Relaxed surfaces of BaAuC6 (R3m)

Miller indices refer to the conventional cell with roughly a = 4.9 Å, c = 65.5 Å. A slab's termination, or an adsorbate's site, needn't be the most stable one. Unless it was free, the lattice is the bulk crystal's, which may come from another functional.

A (1 0 -1 16) slab (16 Au, 16 Ba and 96 C atoms), relaxed in r2SCAN+rVV10 with the first 51 atoms held:
128
Lattice="4.9367 0 0 0 31.5818 0 0 0 27.37" pbc="T T F"
C 2.468 17.948 11.531
C 0 17.981 11.498
Au 0 3.953 11.716
Au 2.468 29.645 11.683
C 1.234 18.496 11.99
C 3.703 18.496 11.99
C 2.468 23.349 12.075
C 0 23.366 12.056
Ba 0 27.308 12.063
Ba 2.468 1.528 12.187
Ba 0 7.323 12.319
C 0 11.275 12.315
C 2.468 11.253 12.334
Au 2.468 4.982 12.703
Au 0 30.675 12.669
C 1.232 11.768 12.828
C 3.705 11.768 12.828
C 1.234 19.523 12.976
C 3.703 19.523 12.976
C 2.468 24.395 13.042
C 0 24.376 13.062
C 0 20.038 13.468
C 2.468 20.007 13.502
C 1.234 24.892 13.554
C 3.702 24.892 13.554
C 1.232 12.799 13.816
C 3.705 12.799 13.816
C 0 13.333 14.287
C 2.468 13.315 14.31
Ba 0 17.168 14.405
C 0 21.035 14.489
C 2.468 21.067 14.456
C 1.234 25.92 14.541
C 3.702 25.92 14.541
Au 0 1.15 14.641
Au 2.468 7.04 14.674
C 1.235 21.582 14.948
C 3.702 21.582 14.948
C 0 26.435 15.033
C 2.468 26.453 15.014
Ba 2.468 30.394 15.021
Ba 0 4.615 15.145
Ba 2.468 10.41 15.278
C 0 14.339 15.292
C 2.468 14.362 15.273
Au 2.468 2.18 15.627
Au 0 8.069 15.661
C 1.237 14.855 15.786
C 3.7 14.855 15.786
C 0 27.482 16
C 2.468 27.463 16.02
Ba 2.468 25.372 6.723
C 1.24 23.11 7.346
C 3.697 23.11 7.346
C 0 22.804 7.983
C 2.468 22.777 8.006
C 1.238 6.252 8.383
C 3.699 6.252 8.383
Au 0 26.814 8.648
C 0 6.908 8.651
C 2.468 6.926 8.668
Ba 0 12.01 8.672
Ba 2.468 3.949 8.944
C 2.468 14.461 9
Au 2.468 0.563 9.063
C 0 14.484 9.081
C 1.24 15.147 9.288
C 3.697 15.147 9.288
Ba 0 30.039 9.261
C 0 8.185 9.352
C 2.468 8.179 9.388
C 0 22.491 9.4
C 2.468 22.486 9.418
Au 2.468 27.548 9.74
C 1.234 8.758 9.787
C 3.703 8.758 9.787
Au 0 1.711 9.96
C 1.239 16.394 10.049
C 3.698 16.394 10.049
C 1.232 22.524 10.118
C 3.704 22.524 10.118
C 0 16.913 10.538
C 2.468 16.949 10.503
C 1.235 9.821 10.747
C 3.702 9.821 10.747
C 0 10.31 11.265
C 2.468 10.295 11.275
C 1.234 22.979 11.467
C 3.703 22.979 11.467
Ba 2.468 14.31 11.7
C 1.233 22.621 15.922
C 3.703 22.621 15.922
C 0 23.112 16.434
C 2.468 23.148 16.397
C 1.235 27.966 16.514
C 3.702 27.966 16.514
C 1.236 15.961 16.716
C 3.7 15.961 16.716
C 0 16.551 17.134
C 2.468 16.585 17.05
Au 2.468 4.495 17.342
C 0 24.135 17.437
C 2.468 24.149 17.423
C 1.234 29.028 17.466
C 3.702 29.028 17.466
Au 0 10.2 17.569
C 0 17.909 17.7
C 2.468 17.905 17.672
C 1.234 18.579 17.927
C 3.703 18.579 17.927
C 1.234 24.641 17.925
C 3.703 24.641 17.925
C 0 29.606 17.861
C 2.468 29.592 17.909
Ba 2.468 7.735 18.124
Ba 0 13.467 18.149
Au 0 5.672 18.22
Au 2.468 11.396 18.33
Ba 2.468 20.879 18.328
Ba 0 2.274 18.461
C 0 30.855 18.579
C 2.468 30.866 18.606
C 1.234 25.7 18.936
C 3.703 25.7 18.936
C 1.232 31.526 18.867
C 3.705 31.526 18.867
C 0 26.187 19.376
C 2.468 26.187 19.376
